Relaxed structures from a DFT study of interstitial Li at the threading edge (a-type) dislocation in GaN (P63mc)

They can include metastable forms and reference structures, such as a clean host or a free molecule. Learned potentials proposed many of the starting structures, and made any amorphous part.

The defect in the dipole's cell (Ga340LiN340, charge +1), relaxed in r2SCAN:
681
Lattice="27.1054 0 -0.0001 1.511 27.6512 -0.0001 0 0 10.3674" pbc="T T T"
Ga 17.973 9.808 0.004
Ga 21.074 9.774 0.005
Ga 14.91 9.944 0.001
Ga 24.165 9.851 0.004
Ga 27.195 10.045 0.001
Ga 11.894 10.13 0
Ga 19.519 12.545 0.01
Ga 22.58 12.566 0.01
Ga 16.495 12.693 0.005
Ga 25.59 12.764 0.005
Ga 13.499 12.894 0.002
Ga 1.446 13.054 0
Ga 10.525 13.123 -0.001
Ga 21.038 15.261 0.014
Ga 18.05 15.421 0.012
Ga 24.021 15.465 0.011
Ga 15.073 15.658 0.006
Ga 26.986 15.761 0.005
Ga 12.077 15.861 0.003
Ga 2.899 15.971 0.002
Ga 9.045 16.014 0.001
Ga 5.97 16.054 0
Ga 19.643 18.095 0.029
Ga 22.419 18.114 0.029
Ga 16.715 18.4 0.016
Ga 25.345 18.461 0.017
Ga 13.691 18.603 0.005
Ga 1.28 18.68 0.005
Ga 10.619 18.746 0.003
Ga 4.381 18.795 0.002
Ga 7.506 18.815 0.001
Ga 15.531 21.293 0.001
Ga 26.542 21.34 0.002
Ga 2.668 21.491 0
Ga 9.113 21.543 -0.001
Ga 12.324 21.45 0
Ga 5.895 21.559 -0.001
Ga 17.506 23.914 0.005
Ga 24.566 23.933 0.005
Ga 14.132 24.084 -0.001
Ga 27.96 24.108 -0.001
Ga 26.149 26.675 -0.001
Li 21.023 21.266 0.769
N 5.211 7.796 1.949
N 6.78 7.807 1.95
N 17.977 9.817 1.949
N 21.077 9.78 1.949
N 24.17 9.86 1.947
N 14.906 9.956 1.948
N 11.878 10.146 1.945
N 27.21 10.055 1.944
N 3.035 10.376 1.923
N 8.943 10.419 1.923
N 5.988 10.65 1.899
N 19.526 12.561 1.945
N 22.573 12.582 1.944
N 16.503 12.706 1.946
N 25.581 12.776 1.944
N 13.509 12.917 1.946
N 1.435 13.068 1.938
N 10.533 13.137 1.938
N 4.438 13.294 1.929
N 7.526 13.315 1.929
N 21.037 15.289 1.935
N 18.047 15.429 1.944
N 24.022 15.471 1.943
N 15.083 15.685 1.949
N 26.973 15.783 1.945
N 12.087 15.881 1.944
N 2.886 15.991 1.94
N 9.058 16.033 1.94
N 5.97 16.07 1.939
N 19.575 18.098 1.942
N 22.485 18.115 1.941
N 25.363 18.495 1.95
N 13.683 18.622 1.947
N 1.286 18.695 1.945
N 4.383 18.802 1.945
N 7.51 18.822 1.945
N 10.622 18.759 1.946
N 18.598 21.143 1.926
N 23.455 21.164 1.927
N 19.521 1.529 1.959
N 16.193 1.585 1.962
N 22.856 1.572 1.961
N 12.818 1.747 1.962
N 26.25 1.727 1.961
N 2.56 1.911 1.965
N 9.421 1.926 1.965
N 5.994 2.088 1.972
N 17.882 4.278 1.957
N 21.164 4.264 1.957
N 24.472 4.335 1.959
N 14.587 4.371 1.959
N 0.73 4.495 1.961
N 11.242 4.536 1.962
N 4.168 4.707 1.97
N 7.818 4.727 1.971
N 19.524 7.01 1.954
N 22.733 7.031 1.954
N 16.323 7.075 1.954
N 25.954 7.145 1.954
N 13.121 7.213 1.954
N 2.092 7.361 1.951
N 9.892 7.413 1.951
N 16.693 18.438 1.951
N 15.489 21.299 1.952
N 26.582 21.341 1.951
N 12.313 21.449 1.952
N 2.68 21.485 1.952
N 9.113 21.539 1.952
N 5.899 21.553 1.952
N 21.031 23.589 1.951
N 17.502 23.885 1.968
N 24.568 23.9 1.968
N 14.131 24.064 1.96
N 27.96 24.083 1.96
N 4.2 24.225 1.959
N 10.806 24.213 1.959
N 7.507 24.271 1.959
N 19.352 26.451 1.965
N 22.712 26.451 1.965
N 15.938 26.637 1.963
N 26.142 26.637 1.962
N 2.443 26.815 1.962
N 12.553 26.816 1.962
N 5.831 26.969 1.964
N 9.179 26.97 1.964
Ga 17.851 0.675 2.587
Ga 21.191 0.674 2.587
Ga 14.469 0.831 2.589
Ga 24.588 0.828 2.59
Ga 0.89 1.004 2.591
Ga 11.082 1.007 2.591
Ga 4.309 1.174 2.589
Ga 7.679 1.175 2.589
Ga 16.217 3.44 2.589
Ga 19.52 3.382 2.589
Ga 22.83 3.424 2.589
Ga 12.88 3.591 2.589
Ga 26.186 3.567 2.59
Ga 2.484 3.753 2.594
Ga 9.497 3.771 2.594
Ga 5.995 3.969 2.595
Ga 17.908 6.124 2.591
Ga 21.135 6.108 2.591
Ga 14.685 6.217 2.59
Ga 24.374 6.177 2.591
Ga 0.529 6.333 2.59
Ga 11.448 6.379 2.589
Ga 3.819 6.532 2.59
Ga 8.174 6.554 2.591
Ga 19.519 8.848 2.596
Ga 16.401 8.916 2.596
Ga 22.65 8.868 2.596
Ga 25.758 8.98 2.596
Ga 13.323 9.057 2.595
Ga 1.701 9.186 2.596
Ga 10.29 9.246 2.595
Ga 4.611 9.553 2.588
Ga 7.378 9.57 2.587
Ga 17.977 11.646 2.599
Ga 21.057 11.606 2.6
Ga 24.133 11.688 2.599
Ga 14.943 11.797 2.596
Ga 27.154 11.894 2.594
Ga 11.944 11.996 2.592
Ga 3.009 12.196 2.591
Ga 8.972 12.24 2.59
Ga 5.988 12.405 2.59
Ga 19.509 14.371 2.604
Ga 22.577 14.391 2.603
Ga 16.495 14.534 2.599
Ga 25.586 14.602 2.597
Ga 13.52 14.763 2.594
Ga 1.441 14.896 2.594
Ga 10.527 14.967 2.592
Ga 4.448 15.096 2.593
Ga 7.507 15.118 2.592
Ga 21.036 17.069 2.606
Ga 18.049 17.237 2.606
Ga 24.022 17.278 2.606
Ga 15.122 17.527 2.597
Ga 26.945 17.615 2.598
Ga 12.11 17.716 2.593
Ga 2.866 17.811 2.594
Ga 5.954 17.889 2.592
Ga 9.05 17.855 2.592
Ga 19.892 19.893 2.56
Ga 22.166 19.909 2.56
Ga 16.968 20.257 2.598
Ga 25.095 20.307 2.598
Ga 1.127 20.516 2.59
Ga 13.848 20.451 2.589
Ga 4.311 20.628 2.589
Ga 10.687 20.588 2.589
Ga 7.504 20.65 2.589
Ga 19.122 22.919 2.604
Ga 22.941 22.937 2.603
Ga 15.746 23.122 2.588
Ga 26.333 23.159 2.589
Ga 2.569 23.314 2.588
Ga 12.425 23.281 2.587
Ga 5.866 23.386 2.588
Ga 9.142 23.373 2.588
Ga 21.031 25.538 2.582
Ga 17.591 25.725 2.59
Ga 24.48 25.737 2.59
Ga 14.2 25.901 2.59
Ga 27.891 25.916 2.59
Ga 4.17 26.066 2.589
Ga 7.506 26.114 2.588
Ga 10.834 26.055 2.589
N 19.519 3.395 4.549
N 22.828 3.442 4.55
N 16.218 3.454 4.55
N 17.912 6.127 4.544
N 21.128 6.114 4.544
N 14.71 6.217 4.543
N 24.348 6.182 4.543
N 0.447 6.324 4.539
N 11.534 6.365 4.54
N 3.561 6.49 4.519
N 8.438 6.51 4.52
N 19.516 8.844 4.541
N 16.403 8.907 4.539
N 22.643 8.864 4.54
N 13.341 9.042 4.537
N 25.741 8.97 4.537
N 1.662 9.167 4.531
N 10.333 9.223 4.532
N 4.539 9.538 4.5
N 7.453 9.555 4.5
N 17.969 11.633 4.538
N 21.056 11.596 4.539
N 24.14 11.675 4.537
N 14.938 11.783 4.538
N 27.158 11.882 4.535
N 11.942 11.977 4.536
N 3.004 12.192 4.523
N 8.979 12.234 4.523
N 5.989 12.371 4.51
N 19.5 14.351 4.535
N 22.587 14.373 4.535
N 16.493 14.528 4.537
N 25.59 14.597 4.536
N 13.516 14.746 4.538
N 1.445 14.888 4.533
N 10.522 14.957 4.533
N 4.453 15.082 4.527
N 7.5 15.103 4.527
N 21.038 17.016 4.522
N 18.084 17.246 4.534
N 23.99 17.289 4.533
N 15.146 17.517 4.541
N 26.923 17.61 4.539
N 12.118 17.708 4.539
N 2.858 17.805 4.537
N 9.048 17.847 4.537
N 5.949 17.884 4.536
N 13.901 20.45 4.548
N 28.181 20.52 4.547
N 4.295 20.634 4.544
N 10.701 20.589 4.545
N 7.502 20.655 4.544
N 5.862 23.401 4.549
N 9.144 23.386 4.55
N 17.847 0.695 4.553
N 21.195 0.695 4.553
N 14.471 0.851 4.553
N 24.585 0.853 4.553
N 0.887 1.031 4.555
N 11.085 1.029 4.555
N 4.312 1.206 4.56
N 7.675 1.205 4.56
N 12.889 3.604 4.551
N 26.177 3.586 4.55
N 2.47 3.767 4.558
N 9.512 3.781 4.558
N 5.995 4.027 4.571
N 20.243 19.858 4.564
N 21.817 19.869 4.564
N 17.131 20.252 4.552
N 24.936 20.305 4.551
N 19.202 22.935 4.568
N 22.864 22.954 4.567
N 15.779 23.13 4.556
N 26.301 23.171 4.555
N 2.557 23.33 4.551
N 12.437 23.293 4.552
N 21.031 25.567 4.556
N 17.601 25.739 4.556
N 24.47 25.755 4.556
N 14.206 25.92 4.554
N 27.884 25.94 4.554
N 4.17 26.092 4.554
N 7.505 26.135 4.553
N 10.832 26.078 4.555
Ga 4.885 7.714 5.084
Ga 7.111 7.73 5.085
Ga 16.187 1.615 5.179
Ga 19.52 1.556 5.178
Ga 22.861 1.605 5.179
Ga 12.817 1.772 5.18
Ga 26.25 1.758 5.181
Ga 2.557 1.938 5.181
Ga 9.425 1.949 5.181
Ga 5.995 2.124 5.178
Ga 17.881 4.294 5.179
Ga 21.162 4.282 5.179
Ga 14.591 4.387 5.177
Ga 24.466 4.355 5.178
Ga 0.712 4.511 5.176
Ga 11.261 4.547 5.175
Ga 4.122 4.736 5.182
Ga 7.866 4.754 5.183
Ga 19.522 7.014 5.182
Ga 22.72 7.036 5.181
Ga 16.333 7.076 5.181
Ga 25.911 7.146 5.179
Ga 13.166 7.211 5.177
Ga 1.946 7.352 5.178
Ga 10.042 7.402 5.178
Ga 17.973 9.807 5.188
Ga 21.074 9.773 5.188
Ga 14.91 9.944 5.185
Ga 24.166 9.85 5.188
Ga 27.195 10.044 5.185
Ga 11.895 10.13 5.183
Ga 3.013 10.374 5.178
Ga 8.968 10.415 5.177
Ga 5.99 10.574 5.166
Ga 19.518 12.542 5.194
Ga 22.58 12.563 5.194
Ga 16.495 12.692 5.189
Ga 25.59 12.763 5.189
Ga 13.5 12.895 5.185
Ga 1.446 13.055 5.184
Ga 10.526 13.123 5.183
Ga 4.453 13.264 5.182
Ga 7.514 13.285 5.181
Ga 21.038 15.252 5.203
Ga 18.05 15.418 5.197
Ga 24.022 15.462 5.197
Ga 15.075 15.661 5.189
Ga 26.984 15.764 5.188
Ga 12.078 15.862 5.186
Ga 2.898 15.972 5.186
Ga 9.046 16.014 5.185
Ga 5.97 16.055 5.184
Ga 19.643 18.086 5.211
Ga 22.42 18.103 5.212
Ga 16.726 18.411 5.195
Ga 25.334 18.473 5.195
Ga 13.696 18.604 5.189
Ga 1.275 18.682 5.189
Ga 10.621 18.747 5.186
Ga 4.38 18.795 5.186
Ga 7.506 18.815 5.185
Ga 18.834 21.115 5.2
Ga 23.225 21.138 5.199
Ga 15.563 21.29 5.181
Ga 26.511 21.336 5.182
Ga 12.333 21.449 5.183
Ga 2.66 21.49 5.183
Ga 9.115 21.543 5.183
Ga 5.894 21.559 5.182
Ga 21.031 23.698 5.19
Ga 17.514 23.902 5.19
Ga 24.557 23.921 5.19
Ga 14.135 24.081 5.184
Ga 27.956 24.105 5.184
Ga 4.2 24.246 5.182
Ga 10.804 24.23 5.182
Ga 7.506 24.287 5.182
Ga 19.341 26.495 5.175
Ga 22.723 26.497 5.175
Ga 15.934 26.667 5.183
Ga 26.146 26.671 5.183
Ga 2.446 26.846 5.182
Ga 12.549 26.842 5.182
Ga 5.836 26.996 5.181
Ga 9.174 26.995 5.181
N 19.521 1.532 7.143
N 16.192 1.589 7.145
N 22.858 1.576 7.144
N 12.817 1.747 7.145
N 26.251 1.728 7.145
N 2.56 1.911 7.148
N 9.421 1.926 7.149
N 17.881 4.279 7.141
N 21.164 4.266 7.141
N 24.472 4.336 7.142
N 14.586 4.372 7.142
N 0.73 4.496 7.145
N 11.242 4.536 7.145
N 19.524 7.011 7.137
N 22.733 7.032 7.137
N 16.323 7.076 7.137
N 25.955 7.146 7.138
N 13.12 7.214 7.138
N 2.092 7.361 7.135
N 9.892 7.414 7.135
N 5.211 7.796 7.133
N 6.78 7.807 7.133
N 17.977 9.819 7.133
N 21.077 9.782 7.132
N 24.17 9.861 7.131
N 14.906 9.957 7.132
N 11.878 10.146 7.128
N 27.21 10.056 7.128
N 3.035 10.377 7.107
N 8.943 10.419 7.106
N 5.988 10.65 7.082
N 19.526 12.565 7.129
N 22.572 12.586 7.128
N 16.504 12.708 7.13
N 25.581 12.778 7.128
N 13.509 12.917 7.13
N 1.435 13.068 7.122
N 10.533 13.137 7.122
N 4.438 13.294 7.113
N 7.526 13.315 7.112
N 21.037 15.301 7.123
N 18.048 15.435 7.13
N 24.021 15.478 7.128
N 15.083 15.685 7.132
N 26.974 15.783 7.129
N 12.087 15.881 7.128
N 2.886 15.991 7.124
N 9.057 16.033 7.124
N 5.97 16.07 7.123
N 19.573 18.122 7.124
N 22.486 18.14 7.124
N 16.69 18.437 7.131
N 25.367 18.494 7.129
N 13.682 18.622 7.131
N 1.287 18.696 7.129
N 4.384 18.803 7.129
N 7.51 18.822 7.129
N 10.621 18.759 7.129
N 18.583 21.152 7.13
N 23.469 21.173 7.129
N 15.482 21.303 7.131
N 26.588 21.345 7.131
N 12.31 21.45 7.135
N 2.682 21.486 7.135
N 9.112 21.539 7.135
N 5.899 21.553 7.135
N 14.133 24.065 7.144
N 27.958 24.084 7.144
N 4.2 24.226 7.143
N 10.806 24.213 7.143
N 7.507 24.271 7.142
N 19.349 26.463 7.146
N 22.716 26.463 7.146
N 15.939 26.639 7.147
N 26.142 26.638 7.146
N 2.443 26.816 7.145
N 12.553 26.816 7.146
N 5.831 26.969 7.148
N 9.179 26.97 7.148
N 5.994 2.088 7.155
N 4.168 4.708 7.154
N 7.818 4.727 7.154
N 21.031 23.64 7.169
N 17.51 23.886 7.154
N 24.56 23.902 7.154
Ga 19.913 19.945 7.704
Ga 22.143 19.961 7.703
Ga 17.848 0.681 7.768
Ga 21.194 0.68 7.768
Ga 14.469 0.832 7.772
Ga 24.588 0.829 7.772
Ga 0.89 1.004 7.775
Ga 11.082 1.008 7.774
Ga 4.309 1.174 7.772
Ga 7.679 1.175 7.772
Ga 16.216 3.442 7.772
Ga 19.52 3.385 7.772
Ga 22.831 3.426 7.772
Ga 12.879 3.591 7.773
Ga 26.187 3.568 7.773
Ga 2.484 3.753 7.778
Ga 9.497 3.771 7.777
Ga 5.995 3.969 7.779
Ga 17.908 6.125 7.775
Ga 21.135 6.109 7.775
Ga 14.685 6.219 7.774
Ga 24.374 6.178 7.774
Ga 0.529 6.333 7.773
Ga 11.448 6.379 7.773
Ga 3.819 6.532 7.774
Ga 8.174 6.554 7.775
Ga 19.519 8.849 7.78
Ga 16.401 8.917 7.78
Ga 22.65 8.869 7.78
Ga 25.757 8.981 7.78
Ga 13.323 9.058 7.779
Ga 1.701 9.187 7.78
Ga 10.29 9.246 7.779
Ga 4.611 9.553 7.772
Ga 7.378 9.57 7.771
Ga 17.978 11.648 7.783
Ga 21.057 11.608 7.784
Ga 24.132 11.69 7.782
Ga 14.944 11.798 7.78
Ga 27.153 11.895 7.778
Ga 11.944 11.996 7.776
Ga 3.009 12.196 7.775
Ga 8.972 12.239 7.774
Ga 5.988 12.405 7.774
Ga 19.511 14.377 7.787
Ga 22.575 14.398 7.787
Ga 16.496 14.537 7.782
Ga 25.584 14.605 7.781
Ga 13.52 14.762 7.777
Ga 1.441 14.895 7.777
Ga 10.527 14.967 7.775
Ga 4.448 15.096 7.777
Ga 7.507 15.118 7.776
Ga 21.036 17.092 7.783
Ga 18.053 17.248 7.786
Ga 24.017 17.29 7.786
Ga 15.121 17.527 7.778
Ga 26.946 17.614 7.779
Ga 12.109 17.716 7.776
Ga 2.866 17.811 7.777
Ga 5.954 17.889 7.775
Ga 9.05 17.855 7.775
Ga 16.961 20.257 7.756
Ga 25.102 20.308 7.756
Ga 1.129 20.518 7.769
Ga 13.845 20.452 7.768
Ga 4.312 20.629 7.772
Ga 10.686 20.588 7.771
Ga 7.504 20.65 7.772
Ga 19.151 22.921 7.773
Ga 22.913 22.94 7.772
Ga 15.752 23.123 7.768
Ga 26.327 23.16 7.769
Ga 2.568 23.314 7.771
Ga 12.426 23.281 7.77
Ga 5.866 23.386 7.772
Ga 9.142 23.374 7.771
Ga 21.031 25.562 7.751
Ga 17.594 25.727 7.769
Ga 24.477 25.739 7.769
Ga 14.2 25.901 7.772
Ga 27.89 25.917 7.773
Ga 4.17 26.066 7.772
Ga 7.506 26.114 7.772
Ga 10.834 26.055 7.772
N 17.844 0.703 9.737
N 21.197 0.704 9.737
N 14.47 0.854 9.736
N 24.586 0.856 9.736
N 0.887 1.032 9.739
N 11.084 1.03 9.739
N 4.313 1.206 9.743
N 7.675 1.206 9.743
N 19.519 3.398 9.733
N 22.829 3.445 9.733
N 16.217 3.457 9.733
N 12.888 3.605 9.734
N 26.177 3.587 9.734
N 2.47 3.767 9.742
N 9.512 3.781 9.742
N 17.912 6.129 9.728
N 21.128 6.115 9.728
N 14.71 6.218 9.727
N 24.348 6.183 9.727
N 0.447 6.325 9.723
N 11.534 6.365 9.723
N 3.561 6.49 9.703
N 8.438 6.51 9.704
N 19.516 8.845 9.724
N 16.404 8.908 9.723
N 22.643 8.865 9.723
N 13.341 9.042 9.72
N 25.741 8.971 9.72
N 1.661 9.167 9.715
N 10.333 9.223 9.715
N 4.539 9.538 9.684
N 7.453 9.555 9.684
N 17.969 11.635 9.722
N 21.056 11.598 9.723
N 24.139 11.677 9.72
N 14.939 11.784 9.721
N 27.157 11.882 9.718
N 11.942 11.977 9.719
N 3.004 12.191 9.706
N 8.979 12.234 9.706
N 5.989 12.37 9.694
N 19.501 14.356 9.718
N 22.586 14.377 9.718
N 16.493 14.529 9.721
N 25.59 14.599 9.719
N 13.514 14.744 9.722
N 1.447 14.887 9.716
N 10.521 14.957 9.716
N 4.454 15.081 9.711
N 7.5 15.102 9.711
N 21.038 17.032 9.702
N 18.084 17.253 9.717
N 23.989 17.297 9.717
N 15.139 17.513 9.724
N 26.929 17.606 9.722
N 12.115 17.706 9.723
N 2.861 17.804 9.72
N 9.047 17.847 9.72
N 5.95 17.884 9.719
N 17.078 20.239 9.718
N 24.988 20.293 9.718
N 13.887 20.449 9.73
N 28.194 20.518 9.728
N 4.299 20.633 9.728
N 10.697 20.589 9.728
N 7.502 20.654 9.727
N 15.776 23.129 9.74
N 26.304 23.171 9.739
N 2.558 23.331 9.735
N 12.435 23.294 9.735
N 5.863 23.401 9.733
N 9.143 23.387 9.733
N 21.032 25.607 9.732
N 17.601 25.745 9.739
N 24.47 25.761 9.738
N 14.205 25.921 9.738
N 27.885 25.942 9.737
N 4.171 26.093 9.738
N 7.505 26.135 9.737
N 10.832 26.079 9.738
N 5.995 4.028 9.755
N 20.232 19.889 9.786
N 21.825 19.902 9.786
N 19.2 22.929 9.752
N 22.868 22.951 9.751
Ga 4.885 7.714 10.268
Ga 7.111 7.73 10.269
Ga 5.99 10.573 10.349
Ga 18.689 21.121 10.344
Ga 23.366 21.147 10.346
Ga 21.033 23.775 10.343
Ga 16.185 1.62 10.363
Ga 19.52 1.56 10.362
Ga 22.863 1.61 10.363
Ga 12.816 1.774 10.364
Ga 26.251 1.759 10.364
Ga 2.557 1.938 10.365
Ga 9.424 1.949 10.364
Ga 5.995 2.124 10.362
Ga 17.881 4.296 10.363
Ga 21.163 4.284 10.363
Ga 14.59 4.389 10.361
Ga 24.467 4.357 10.362
Ga 0.712 4.511 10.36
Ga 11.261 4.548 10.359
Ga 4.122 4.737 10.366
Ga 7.866 4.755 10.366
Ga 19.522 7.015 10.366
Ga 22.72 7.037 10.365
Ga 16.333 7.077 10.364
Ga 25.911 7.147 10.363
Ga 13.166 7.211 10.361
Ga 1.946 7.353 10.362
Ga 10.042 7.402 10.361
Ga 3.014 10.374 10.362
Ga 8.968 10.415 10.361
Ga 4.453 13.264 10.365
Ga 7.514 13.285 10.365
Ga 4.201 24.247 10.366
Ga 10.803 24.231 10.365
Ga 7.506 24.287 10.365
Ga 19.334 26.51 10.363
Ga 22.731 26.512 10.363
Ga 15.932 26.67 10.366
Ga 2.447 26.847 10.366
Ga 12.548 26.843 10.366
Ga 5.836 26.997 10.364
Ga 9.174 26.995 10.364
